Relaxed structures from a DFT study of the Si vacancy at the Si core of the Frank partial of vacancy type in SiC (P63mc)

They can include metastable forms and reference structures, such as a clean host or a free molecule. Learned potentials proposed many of the starting structures, and made any amorphous part.

The defect in the perfect supercell (C384Si383, charge -3, net moment 1 μB), relaxed in r2SCAN:
767
Lattice="15.992 -20.1532 0 15.992 20.1532 0 0 0 12.3107" pbc="T T T"
Si 17.721 -17.654 0.006
C 17.801 -15.721 0.001
Si 15.992 -15.175 -0.001
C 10.659 -13.226 -0.001
C 15.993 -13.24 -0.001
C 21.324 -13.227 0
Si 14.221 -12.607 -0.001
Si 19.541 -12.6 0
C 8.883 -10.701 0
C 14.216 -10.702 -0.001
C 19.547 -10.7 0
Si 10.661 -10.079 0
Si 15.992 -10.083 -0.001
Si 21.322 -10.079 0
C 10.661 -8.188 0
C 15.992 -8.188 0
C 21.323 -8.189 0
Si 7.106 -7.557 0
Si 12.438 -7.56 0
Si 17.769 -7.56 0
Si 23.101 -7.557 -0.001
C 7.11 -5.665 0.001
C 12.439 -5.663 0
C 17.769 -5.663 -0.001
C 23.1 -5.663 -0.001
Si 5.328 -5.035 0.002
Si 10.661 -5.04 0
Si 15.993 -5.041 0
Si 21.326 -5.039 -0.001
Si 26.662 -5.029 -0.001
C 5.336 -3.152 0.001
C 10.663 -3.151 0.001
C 15.992 -3.151 0
C 21.322 -3.151 -0.001
Si 3.543 -2.518 0.006
Si 8.882 -2.519 0.001
Si 14.215 -2.521 0
Si 19.548 -2.52 -0.001
C 3.566 -0.629 0.009
C 8.89 -0.625 0.002
C 14.216 -0.626 0
C 19.544 -0.625 -0.001
Si 5.322 -0.004 0.007
Si 10.66 -0.002 0.001
Si 15.992 -0.002 0
Si 21.325 -0.002 -0.001
C 5.334 1.888 0.003
C 10.664 1.887 0.001
C 15.992 1.886 0
C 21.322 1.887 -0.001
Si 7.101 2.516 0.002
Si 12.437 2.518 0
Si 17.77 2.518 -0.001
C 7.111 4.413 0.001
C 12.44 4.412 0
C 17.769 4.412 -0.001
C 23.099 4.413 -0.001
Si 5.326 5.032 0.002
Si 10.66 5.036 0.001
Si 15.993 5.037 0
Si 21.326 5.036 -0.001
C 10.662 6.924 0
C 15.992 6.923 0
C 21.322 6.924 -0.001
Si 8.883 7.556 0
Si 14.215 7.557 0
Si 19.547 7.557 0
Si 24.88 7.554 -0.001
C 14.215 9.448 0
C 19.546 9.449 0
C 8.885 9.451 0
Si 10.661 10.077 0
Si 15.992 10.077 0
Si 21.323 10.076 0
C 10.661 11.962 -0.001
C 15.992 11.957 0
C 21.324 11.96 0
Si 12.44 12.6 0
Si 17.767 12.599 0.001
C 12.439 14.486 -0.001
C 17.768 14.481 0.001
Si 15.989 15.134 0.003
C 15.987 16.998 0.009
Si 15.13 -17.666 1.492
Si 13.335 -15.122 1.541
Si 18.657 -15.119 1.533
C 13.322 -13.221 1.538
C 18.661 -13.22 1.543
Si 11.553 -12.599 1.537
Si 16.877 -12.607 1.534
C 11.548 -10.699 1.538
C 16.881 -10.701 1.538
C 22.212 -10.701 1.539
Si 7.996 -10.078 1.539
Si 13.328 -10.083 1.537
Si 18.656 -10.082 1.539
C 7.996 -8.19 1.539
C 13.327 -8.189 1.538
C 18.658 -8.189 1.538
C 23.989 -8.189 1.538
Si 9.772 -7.558 1.539
Si 15.104 -7.561 1.538
Si 20.435 -7.559 1.538
Si 25.768 -7.554 1.538
C 9.774 -5.663 1.54
C 15.104 -5.663 1.539
C 20.434 -5.663 1.538
C 25.766 -5.663 1.537
Si 7.994 -5.038 1.54
Si 13.327 -5.041 1.539
Si 18.659 -5.041 1.538
Si 23.994 -5.036 1.538
C 2.675 -3.169 1.534
C 7.999 -3.151 1.54
C 13.328 -3.151 1.539
C 18.657 -3.151 1.538
C 29.32 -3.168 1.545
C 23.988 -3.15 1.537
Si 6.214 -2.517 1.541
Si 11.549 -2.521 1.54
Si 16.882 -2.521 1.538
Si 22.216 -2.519 1.538
Si 27.562 -2.502 1.535
C 6.229 -0.624 1.543
C 11.553 -0.625 1.54
C 16.88 -0.626 1.538
C 22.207 -0.625 1.538
Si 2.623 -0.017 1.546
Si 7.994 -0.002 1.541
Si 13.326 -0.002 1.539
Si 18.658 -0.002 1.538
Si 23.993 -0.003 1.537
Si 29.353 -0.021 1.49
C 2.669 1.887 1.54
C 8 1.888 1.54
C 13.328 1.887 1.539
C 18.657 1.887 1.538
C 23.986 1.888 1.538
C 29.32 1.885 1.535
Si 4.425 2.51 1.541
Si 9.77 2.517 1.54
Si 15.104 2.518 1.539
Si 20.437 2.517 1.538
Si 25.775 2.513 1.535
C 4.45 4.414 1.542
C 9.775 4.413 1.54
C 15.104 4.412 1.539
C 20.434 4.412 1.538
C 25.764 4.413 1.537
Si 7.994 5.035 1.54
Si 13.326 5.037 1.539
Si 18.659 5.037 1.538
Si 23.994 5.034 1.537
C 7.997 6.926 1.539
C 13.327 6.924 1.539
C 18.657 6.924 1.539
C 23.987 6.925 1.538
Si 6.216 7.554 1.539
Si 11.549 7.557 1.539
Si 16.881 7.557 1.539
Si 22.213 7.556 1.538
C 11.55 9.449 1.539
C 16.881 9.448 1.539
C 22.211 9.45 1.539
Si 7.996 10.076 1.539
Si 13.327 10.078 1.538
Si 18.657 10.078 1.539
C 13.326 11.96 1.539
C 18.658 11.96 1.539
Si 15.104 12.6 1.538
Si 20.434 12.597 1.539
C 15.103 14.481 1.539
C 20.439 14.482 1.54
Si 13.331 15.123 1.54
Si 18.657 15.122 1.536
Si 16.884 17.685 1.542
C 15.09 -15.726 1.56
C 27.519 -0.616 1.559
C 0.989 -0.697 1.682
Si 0.022 -0.02 3.023
C 15.992 -18.268 3.073
Si 17.759 -17.647 3.064
C 17.768 -15.737 3.075
Si 15.984 -15.122 3.072
C 10.66 -13.227 3.076
C 15.995 -13.221 3.08
C 21.324 -13.226 3.079
Si 14.218 -12.602 3.074
Si 19.543 -12.598 3.078
C 8.884 -10.702 3.078
C 14.215 -10.7 3.077
C 19.548 -10.698 3.079
Si 10.662 -10.08 3.077
Si 15.993 -10.083 3.076
Si 21.322 -10.079 3.078
C 10.661 -8.189 3.078
C 15.992 -8.189 3.077
C 21.324 -8.188 3.077
Si 7.106 -7.556 3.078
Si 12.438 -7.56 3.077
Si 17.769 -7.56 3.077
Si 23.101 -7.557 3.077
C 7.109 -5.664 3.079
C 12.439 -5.663 3.078
C 17.769 -5.663 3.077
C 23.1 -5.663 3.076
Si 5.326 -5.033 3.077
Si 10.661 -5.04 3.078
Si 15.993 -5.041 3.077
Si 21.326 -5.039 3.077
Si 26.659 -5.033 3.076
C 5.333 -3.15 3.08
C 10.664 -3.151 3.079
C 15.992 -3.151 3.077
C 21.322 -3.151 3.076
C 26.652 -3.15 3.075
Si 3.542 -2.502 3.067
Si 8.883 -2.519 3.079
Si 14.215 -2.521 3.078
Si 19.548 -2.52 3.077
Si 24.883 -2.517 3.077
C 3.593 -0.616 3.091
C 8.89 -0.625 3.08
C 14.216 -0.626 3.078
C 19.543 -0.625 3.077
C 24.862 -0.624 3.083
C 30.206 -0.63 3.073
Si 5.337 -0.001 3.088
Si 10.661 -0.002 3.079
Si 15.992 -0.002 3.077
Si 21.324 -0.002 3.076
Si 26.651 -0.002 3.076
C 5.339 1.891 3.081
C 10.664 1.887 3.079
C 15.992 1.886 3.077
C 21.321 1.887 3.077
C 26.649 1.89 3.079
Si 7.103 2.518 3.079
Si 12.438 2.518 3.078
Si 17.77 2.518 3.077
Si 23.104 2.517 3.076
Si 28.444 2.507 3.062
C 7.112 4.415 3.08
C 12.44 4.412 3.078
C 17.769 4.412 3.077
C 23.098 4.413 3.076
C 28.425 4.413 3.078
Si 5.327 5.032 3.077
Si 10.66 5.036 3.078
Si 15.993 5.037 3.077
Si 21.326 5.036 3.077
Si 26.659 5.031 3.076
C 10.662 6.924 3.078
C 15.992 6.923 3.078
C 21.322 6.925 3.077
Si 8.883 7.556 3.078
Si 14.215 7.557 3.078
Si 19.547 7.557 3.078
Si 24.88 7.555 3.077
C 14.215 9.448 3.077
C 19.546 9.449 3.078
C 8.885 9.45 3.078
Si 10.661 10.077 3.077
Si 15.992 10.078 3.078
Si 21.323 10.076 3.078
C 10.661 11.961 3.077
C 15.992 11.96 3.078
C 21.323 11.962 3.079
Si 12.439 12.598 3.078
Si 17.768 12.601 3.077
C 12.436 14.482 3.079
C 17.769 14.486 3.077
Si 15.987 15.124 3.076
C 15.985 16.986 3.079
Si 14.221 17.638 3.066
Si 15.111 -17.647 4.6
C 15.102 -15.74 4.618
Si 13.329 -15.126 4.612
Si 18.65 -15.124 4.612
C 13.327 -13.227 4.615
C 18.659 -13.226 4.617
Si 11.553 -12.601 4.614
Si 16.88 -12.6 4.615
C 11.55 -10.701 4.616
C 16.882 -10.698 4.617
C 22.212 -10.701 4.617
Si 7.996 -10.078 4.616
Si 13.328 -10.081 4.615
Si 18.658 -10.08 4.617
C 7.996 -8.189 4.617
C 13.327 -8.189 4.616
C 18.658 -8.188 4.616
C 23.988 -8.19 4.616
Si 9.772 -7.558 4.617
Si 15.104 -7.56 4.616
Si 20.435 -7.559 4.616
Si 25.767 -7.555 4.615
C 9.774 -5.663 4.617
C 15.104 -5.663 4.616
C 20.434 -5.663 4.616
C 25.764 -5.664 4.615
Si 7.994 -5.037 4.617
Si 13.327 -5.041 4.617
Si 18.659 -5.04 4.616
Si 23.991 -5.037 4.615
C 7.999 -3.151 4.619
C 13.328 -3.151 4.617
C 18.657 -3.151 4.615
C 23.985 -3.151 4.615
C 29.316 -3.152 4.617
C 2.663 -3.146 4.614
Si 6.215 -2.516 4.617
Si 11.55 -2.52 4.617
Si 16.881 -2.521 4.616
Si 22.213 -2.519 4.616
Si 27.546 -2.516 4.613
C 0.878 -0.616 4.639
C 6.236 -0.624 4.627
C 11.554 -0.625 4.618
C 16.879 -0.626 4.616
C 22.203 -0.625 4.617
C 27.537 -0.624 4.616
Si 2.656 -0.008 4.609
Si 7.999 -0.002 4.622
Si 13.327 -0.002 4.617
Si 18.657 -0.002 4.615
Si 23.986 -0.002 4.616
Si 29.33 -0.007 4.599
C 2.665 1.889 4.617
C 8.001 1.888 4.619
C 13.329 1.887 4.617
C 18.656 1.887 4.616
C 23.984 1.889 4.616
C 29.317 1.887 4.613
Si 4.434 2.512 4.615
Si 9.771 2.518 4.618
Si 15.104 2.518 4.616
Si 20.436 2.518 4.615
Si 25.77 2.517 4.613
C 4.443 4.413 4.617
C 9.776 4.413 4.618
C 15.104 4.412 4.616
C 20.433 4.413 4.615
C 25.761 4.415 4.616
Si 7.994 5.035 4.617
Si 13.327 5.037 4.617
Si 18.659 5.037 4.616
Si 23.991 5.035 4.615
C 7.997 6.926 4.617
C 13.327 6.924 4.617
C 18.657 6.924 4.616
C 23.987 6.926 4.616
Si 6.217 7.554 4.617
Si 11.549 7.557 4.617
Si 16.881 7.557 4.616
Si 22.213 7.556 4.616
C 11.55 9.449 4.616
C 16.881 9.449 4.616
C 22.211 9.451 4.617
Si 7.996 10.075 4.616
Si 13.327 10.077 4.616
Si 18.657 10.078 4.616
C 13.326 11.959 4.617
C 18.657 11.962 4.617
Si 15.104 12.599 4.617
Si 20.432 12.6 4.616
C 15.102 14.483 4.619
C 20.433 14.491 4.617
Si 13.328 15.121 4.615
Si 18.651 15.126 4.613
Si 16.869 17.651 4.603
C 15.987 -18.261 6.156
Si 17.764 -17.643 6.155
C 17.769 -15.74 6.156
Si 15.988 -15.125 6.153
C 10.661 -13.226 6.154
C 15.993 -13.226 6.154
C 21.324 -13.227 6.156
Si 14.217 -12.602 6.154
Si 19.543 -12.601 6.155
C 8.884 -10.701 6.155
C 14.216 -10.701 6.155
C 19.547 -10.701 6.155
Si 10.663 -10.08 6.155
Si 15.993 -10.08 6.155
Si 21.322 -10.08 6.155
C 10.662 -8.189 6.155
C 15.992 -8.187 6.155
C 21.323 -8.189 6.155
Si 7.106 -7.556 6.155
Si 12.438 -7.56 6.155
Si 17.769 -7.559 6.155
Si 23.101 -7.557 6.155
C 7.107 -5.663 6.156
C 12.439 -5.663 6.155
C 17.769 -5.662 6.155
C 23.098 -5.664 6.154
Si 5.325 -5.034 6.155
Si 10.661 -5.04 6.156
Si 15.993 -5.041 6.155
Si 21.325 -5.039 6.154
Si 26.656 -5.035 6.154
C 10.664 -3.151 6.156
C 15.993 -3.151 6.155
C 21.32 -3.151 6.154
C 26.65 -3.151 6.154
C 5.33 -3.149 6.157
Si 3.543 -2.512 6.155
Si 8.883 -2.519 6.157
Si 14.216 -2.521 6.155
Si 19.547 -2.52 6.154
Si 24.879 -2.518 6.154
C 3.554 -0.622 6.161
C 8.895 -0.625 6.159
C 14.216 -0.626 6.156
C 19.541 -0.625 6.154
C 24.87 -0.624 6.153
C 30.199 -0.623 6.154
Si -0.002 -0.001 6.158
Si 5.325 -0.003 6.158
Si 10.663 -0.002 6.157
Si 15.992 -0.002 6.155
Si 21.319 -0.002 6.154
Si 26.658 -0.003 6.151
C 5.332 1.888 6.158
C 10.665 1.887 6.156
C 15.992 1.886 6.155
C 21.319 1.888 6.154
C 26.65 1.889 6.153
Si 7.103 2.516 6.157
Si 12.438 2.518 6.156
Si 17.77 2.518 6.155
Si 23.101 2.518 6.153
Si 28.437 2.512 6.151
C 7.109 4.413 6.156
C 12.44 4.412 6.156
C 17.769 4.412 6.155
C 23.096 4.414 6.154
C 28.427 4.414 6.153
Si 5.325 5.032 6.156
Si 10.661 5.036 6.156
Si 15.993 5.037 6.155
Si 21.324 5.036 6.154
Si 26.657 5.033 6.153
C 10.662 6.925 6.156
C 15.992 6.923 6.155
C 21.322 6.925 6.155
Si 8.883 7.556 6.156
Si 14.215 7.557 6.155
Si 19.546 7.557 6.155
Si 24.879 7.555 6.154
C 14.216 9.448 6.155
C 8.885 9.451 6.155
C 19.546 9.45 6.155
Si 10.662 10.077 6.155
Si 15.993 10.078 6.155
Si 21.322 10.078 6.155
C 10.661 11.962 6.155
C 15.993 11.96 6.155
C 21.322 11.964 6.155
Si 12.44 12.598 6.155
Si 17.768 12.602 6.155
C 12.436 14.487 6.154
C 17.768 14.491 6.155
Si 15.988 15.124 6.155
C 15.991 17.003 6.156
Si 14.214 17.639 6.153
Si 15.106 -17.639 7.701
C 15.101 -15.736 7.69
Si 13.327 -15.123 7.694
Si 18.65 -15.123 7.699
C 13.326 -13.226 7.693
C 18.659 -13.226 7.693
Si 11.552 -12.6 7.694
Si 16.88 -12.599 7.694
C 11.55 -10.701 7.694
C 16.882 -10.698 7.692
C 22.212 -10.701 7.694
Si 7.996 -10.078 7.694
Si 13.328 -10.081 7.694
Si 18.658 -10.079 7.693
C 7.996 -8.189 7.694
C 13.327 -8.188 7.694
C 18.658 -8.187 7.693
C 23.988 -8.19 7.694
Si 9.772 -7.558 7.694
Si 15.104 -7.56 7.694
Si 20.435 -7.558 7.694
Si 25.767 -7.556 7.694
C 9.773 -5.663 7.694
C 15.104 -5.663 7.694
C 20.434 -5.663 7.694
C 25.763 -5.665 7.693
Si 7.993 -5.037 7.695
Si 13.327 -5.041 7.694
Si 18.659 -5.04 7.694
Si 23.991 -5.037 7.693
C 7.997 -3.151 7.695
C 13.328 -3.151 7.694
C 18.657 -3.151 7.694
C 23.985 -3.151 7.692
C 29.315 -3.152 7.691
C 2.663 -3.147 7.698
Si 6.213 -2.517 7.697
Si 11.55 -2.52 7.695
Si 16.881 -2.521 7.694
Si 22.213 -2.519 7.693
Si 27.544 -2.516 7.694
C 0.879 -0.62 7.698
C 6.227 -0.624 7.696
C 11.554 -0.625 7.696
C 16.879 -0.626 7.694
C 22.202 -0.625 7.69
C 27.532 -0.624 7.689
Si 2.655 -0.004 7.706
Si 7.995 -0.002 7.695
Si 13.327 -0.002 7.695
Si 18.657 -0.002 7.694
Si 23.984 -0.002 7.689
Si 29.32 -0.004 7.698
C 2.663 1.889 7.698
C 8 1.888 7.695
C 13.329 1.887 7.695
C 18.656 1.887 7.694
C 23.983 1.889 7.691
C 29.314 1.889 7.692
Si 4.434 2.513 7.698
Si 9.771 2.517 7.695
Si 15.104 2.518 7.694
Si 20.436 2.518 7.693
Si 25.769 2.517 7.692
C 4.442 4.413 7.695
C 9.775 4.413 7.694
C 15.104 4.412 7.694
C 20.433 4.413 7.693
C 25.761 4.416 7.691
Si 7.994 5.035 7.695
Si 13.327 5.037 7.694
Si 18.659 5.037 7.694
Si 23.99 5.035 7.692
C 7.997 6.925 7.694
C 13.327 6.924 7.694
C 18.657 6.924 7.694
C 23.986 6.926 7.693
Si 6.217 7.554 7.694
Si 11.549 7.557 7.694
Si 16.881 7.557 7.694
Si 22.212 7.557 7.693
C 11.55 9.449 7.694
C 16.881 9.448 7.694
C 22.211 9.451 7.693
Si 7.996 10.075 7.694
Si 13.327 10.077 7.694
Si 18.657 10.078 7.694
C 13.326 11.959 7.693
C 18.657 11.962 7.694
Si 15.104 12.599 7.694
Si 20.432 12.6 7.695
C 15.101 14.484 7.693
C 20.433 14.491 7.695
Si 13.326 15.12 7.694
Si 18.651 15.123 7.697
Si 16.869 17.643 7.704
C 15.986 -18.258 9.233
Si 17.758 -17.643 9.247
C 17.767 -15.736 9.237
Si 15.982 -15.118 9.236
C 10.659 -13.226 9.232
C 15.995 -13.219 9.228
C 21.324 -13.226 9.232
Si 14.217 -12.601 9.234
Si 19.543 -12.598 9.233
C 8.884 -10.701 9.232
C 14.215 -10.699 9.232
C 19.548 -10.698 9.231
Si 10.662 -10.079 9.233
Si 15.993 -10.082 9.233
Si 21.322 -10.079 9.232
C 10.661 -8.188 9.232
C 15.992 -8.188 9.233
C 21.323 -8.188 9.232
Si 7.106 -7.556 9.233
Si 12.438 -7.56 9.233
Si 17.769 -7.56 9.233
Si 23.101 -7.557 9.233
C 7.108 -5.663 9.233
C 12.439 -5.663 9.233
C 17.769 -5.663 9.233
C 23.099 -5.663 9.232
Si 5.326 -5.035 9.236
Si 10.661 -5.04 9.233
Si 15.993 -5.041 9.233
Si 21.325 -5.039 9.233
Si 26.658 -5.033 9.232
C 5.331 -3.151 9.235
C 10.663 -3.151 9.233
C 15.993 -3.151 9.233
C 21.322 -3.151 9.232
C 26.651 -3.151 9.232
Si 3.542 -2.511 9.244
Si 8.882 -2.519 9.234
Si 14.216 -2.521 9.233
Si 19.548 -2.52 9.233
Si 24.881 -2.517 9.23
C 3.569 -0.62 9.238
C 8.889 -0.625 9.235
C 14.217 -0.626 9.234
C 19.543 -0.625 9.232
C 24.858 -0.624 9.222
C 30.193 -0.628 9.229
Si 5.33 -0.001 9.236
Si 10.66 -0.002 9.234
Si 15.992 -0.002 9.233
Si 21.324 -0.002 9.232
Si 26.644 -0.001 9.227
C 5.335 1.889 9.235
C 10.664 1.887 9.234
C 15.993 1.886 9.233
C 21.321 1.887 9.232
C 26.646 1.891 9.226
Si 7.103 2.517 9.235
Si 12.437 2.518 9.233
Si 17.77 2.518 9.233
Si 23.104 2.517 9.232
Si 28.439 2.51 9.243
C 7.111 4.414 9.233
C 12.44 4.412 9.233
C 17.769 4.412 9.233
C 23.098 4.413 9.232
C 28.424 4.415 9.228
Si 5.327 5.033 9.235
Si 10.66 5.036 9.233
Si 15.993 5.037 9.233
Si 21.326 5.036 9.232
Si 26.657 5.032 9.231
C 10.662 6.924 9.233
C 15.992 6.923 9.233
C 21.322 6.925 9.232
Si 8.883 7.556 9.233
Si 14.215 7.557 9.233
Si 19.547 7.557 9.232
Si 24.879 7.555 9.232
C 14.215 9.448 9.233
C 19.546 9.45 9.232
C 8.885 9.45 9.233
Si 10.661 10.076 9.233
Si 15.992 10.078 9.233
Si 21.322 10.077 9.232
C 10.66 11.961 9.232
C 15.992 11.96 9.232
C 21.323 11.962 9.232
Si 12.439 12.597 9.232
Si 17.768 12.6 9.233
C 12.435 14.482 9.23
C 17.768 14.486 9.234
Si 15.986 15.118 9.236
C 15.986 16.988 9.234
Si 14.215 17.636 9.241
Si 31.964 0.008 9.26
C 0.982 -0.697 10.614
C 15.086 -15.72 10.745
C 27.509 -0.616 10.742
Si 15.122 -17.653 10.813
Si 13.332 -15.118 10.765
Si 18.656 -15.118 10.781
C 13.321 -13.219 10.771
C 18.661 -13.22 10.767
Si 11.552 -12.597 10.772
Si 16.877 -12.607 10.776
C 11.547 -10.698 10.771
C 16.881 -10.701 10.772
C 22.212 -10.701 10.771
Si 7.996 -10.078 10.771
Si 13.328 -10.082 10.772
Si 18.656 -10.082 10.771
C 7.996 -8.19 10.771
C 13.327 -8.189 10.772
C 18.658 -8.189 10.771
C 23.989 -8.189 10.771
Si 9.772 -7.558 10.772
Si 15.104 -7.561 10.772
Si 20.435 -7.559 10.771
Si 25.767 -7.554 10.772
C 9.774 -5.663 10.772
C 15.104 -5.663 10.772
C 20.434 -5.663 10.771
C 25.766 -5.663 10.771
Si 7.994 -5.038 10.773
Si 13.327 -5.041 10.772
Si 18.659 -5.041 10.771
Si 23.993 -5.036 10.771
C 2.669 -3.165 10.777
C 7.999 -3.151 10.772
C 13.328 -3.151 10.772
C 18.657 -3.151 10.771
C 29.319 -3.169 10.761
C 23.988 -3.15 10.771
Si 6.215 -2.517 10.775
Si 11.549 -2.52 10.773
Si 16.882 -2.521 10.772
Si 22.216 -2.519 10.771
Si 27.56 -2.502 10.771
C 6.227 -0.624 10.775
C 11.553 -0.625 10.773
C 16.88 -0.626 10.772
C 22.207 -0.625 10.771
Si 2.655 0.007 10.799
Si 7.993 -0.002 10.774
Si 13.326 -0.002 10.772
Si 18.658 -0.002 10.771
Si 23.992 -0.003 10.77
Si 29.335 -0.018 10.811
C 2.669 1.893 10.776
C 7.999 1.888 10.773
C 13.328 1.886 10.772
C 18.657 1.887 10.771
C 23.986 1.888 10.77
C 29.314 1.888 10.768
Si 4.429 2.515 10.777
Si 9.77 2.517 10.773
Si 15.104 2.518 10.772
Si 20.437 2.517 10.771
Si 25.774 2.513 10.772
C 4.449 4.415 10.771
C 9.775 4.413 10.772
C 15.104 4.412 10.772
C 20.434 4.412 10.771
C 25.764 4.414 10.771
Si 7.993 5.035 10.773
Si 13.326 5.037 10.772
Si 18.659 5.037 10.771
Si 23.994 5.034 10.771
C 7.997 6.925 10.772
C 13.327 6.924 10.772
C 18.657 6.924 10.771
C 23.987 6.926 10.771
Si 6.216 7.554 10.772
Si 11.549 7.557 10.772
Si 16.881 7.557 10.772
Si 22.213 7.556 10.771
C 11.55 9.449 10.772
C 16.881 9.448 10.771
C 22.211 9.45 10.771
Si 7.996 10.076 10.772
Si 13.327 10.077 10.772
Si 18.657 10.077 10.772
C 13.326 11.959 10.771
C 18.658 11.96 10.772
Si 15.104 12.599 10.773
Si 20.433 12.597 10.773
C 15.103 14.48 10.773
C 20.437 14.485 10.773
Si 13.33 15.122 10.768
Si 18.654 15.117 10.777
Si 16.868 17.636 10.792
C 15.997 -18.098 12.3
C 26.658 -3.147 12.309
Si 24.888 -2.515 12.309
C 30.027 -0.698 12.296
C 24.871 -0.623 12.309
Si 26.669 -0.008 12.308
C 26.653 1.888 12.308
Si 23.105 2.516 12.309
Si 28.45 2.507 12.309
C 28.432 4.417 12.309
Si 26.664 5.031 12.309
Si 14.208 17.687 12.307
